Relaxed point defects in BaPd2Se3 (P41212)

Each is one defect in a periodic cell, named by the atoms that it adds and removes. Nearby atoms may have rearranged, and its site needn't be the most stable one. Unless it was free, the lattice is the bulk crystal's, which may come from another functional.

One Se vacancy (Ba16Pd32Se47), relaxed in r2SCAN:
95
Lattice="-14.0658 0 0 0 -14.0658 0 21.0987 21.0987 13.1292" pbc="T T T"
Ba -9.366 -9.355 0.005
Se -5.905 -8.792 0.017
Se -1.765 -5.937 0.001
Se -5.872 -1.757 0.015
Se -12.306 -5.202 0.104
Pd 1.627 -10.637 1.556
Pd -5.271 -10.546 1.628
Pd -5.279 -7.032 1.634
Pd -5.235 -3.518 1.629
Pd -5.228 -0.004 1.626
Pd 1.683 0.25 1.578
Pd 1.792 -7.035 1.694
Pd 1.795 -3.37 1.698
Se -4.628 -5.281 3.25
Ba -1.286 1.16 3.23
Se -5.283 -8.792 3.269
Ba -1.171 -5.855 3.296
Ba -8.265 -5.84 3.288
Se 2.325 -5.214 3.302
Se -8.73 -2.384 3.299
Se -1.634 -2.375 3.297
Se -5.187 -1.763 3.274
Se 1.85 -1.483 3.265
Ba -7.966 1.11 3.261
Se -4.619 1.766 3.26
Se 5.256 4.465 3.311
Se -1.747 4.631 3.297
Se 1.761 5.153 3.272
Pd -3.412 -1.755 4.909
Pd 7.115 -1.781 4.917
Pd 0.112 -1.669 4.921
Pd 3.594 -1.662 4.919
Pd 3.515 5.193 4.921
Pd 7.02 5.2 4.902
Pd -3.52 5.265 4.909
Pd 0.014 5.262 4.924
Se 8.883 -1.141 6.521
Se 1.853 -0.982 6.529
Se 1.778 5.914 6.53
Se 8.772 5.893 6.511
Ba 9.36 9.34 6.532
Se 5.346 -1.782 6.556
Se -1.662 -1.749 6.561
Se 5.977 1.711 6.589
Se -1.071 1.774 6.589
Ba 9.404 2.334 6.602
Se 5.279 5.19 6.555
Se -1.763 5.264 6.556
Se 5.875 8.745 6.561
Se -1.137 8.786 6.577
Ba 2.301 9.395 6.56
Ba 2.365 2.412 6.67
Pd 5.339 -0.042 8.214
Pd 12.334 0.011 8.204
Pd 5.316 3.456 8.215
Pd 12.305 3.517 8.211
Pd 5.241 6.97 8.17
Pd 12.285 7.028 8.195
Pd 5.247 10.51 8.17
Pd 12.326 10.553 8.194
Se 4.633 5.221 9.804
Se 11.651 5.278 9.816
Ba 8.225 5.834 9.837
Ba 15.264 5.869 9.843
Se 5.159 8.739 9.784
Se 12.253 8.788 9.831
Se 8.707 9.435 9.79
Se 4.641 12.268 9.806
Se 11.694 12.313 9.813
Ba 8.261 12.89 9.817
Ba 15.268 12.884 9.846
Se 8.784 2.412 9.917
Se 15.829 2.395 9.885
Se 15.725 9.424 9.856
Se 5.318 15.772 9.873
Se 12.282 15.824 9.865
Pd 6.932 8.793 11.396
Pd 10.452 8.819 11.432
Pd 13.982 8.795 11.495
Pd 17.493 8.771 11.453
Pd 7.046 15.83 11.548
Pd 10.533 15.847 11.541
Pd 14.056 15.829 11.494
Pd 17.595 15.798 11.494
Se 19.272 8.137 13.046
Se 8.672 8.863 13.022
Se 12.188 8.205 13.114
Se 15.767 8.796 13.121
Ba 18.87 11.729 13.112
Se 8.273 12.381 13.107
Se 12.308 15.196 13.126
Se 15.829 15.823 13.121
Ba 18.864 18.735 13.114
Ba 11.734 18.811 13.128
Se 8.251 19.411 13.128
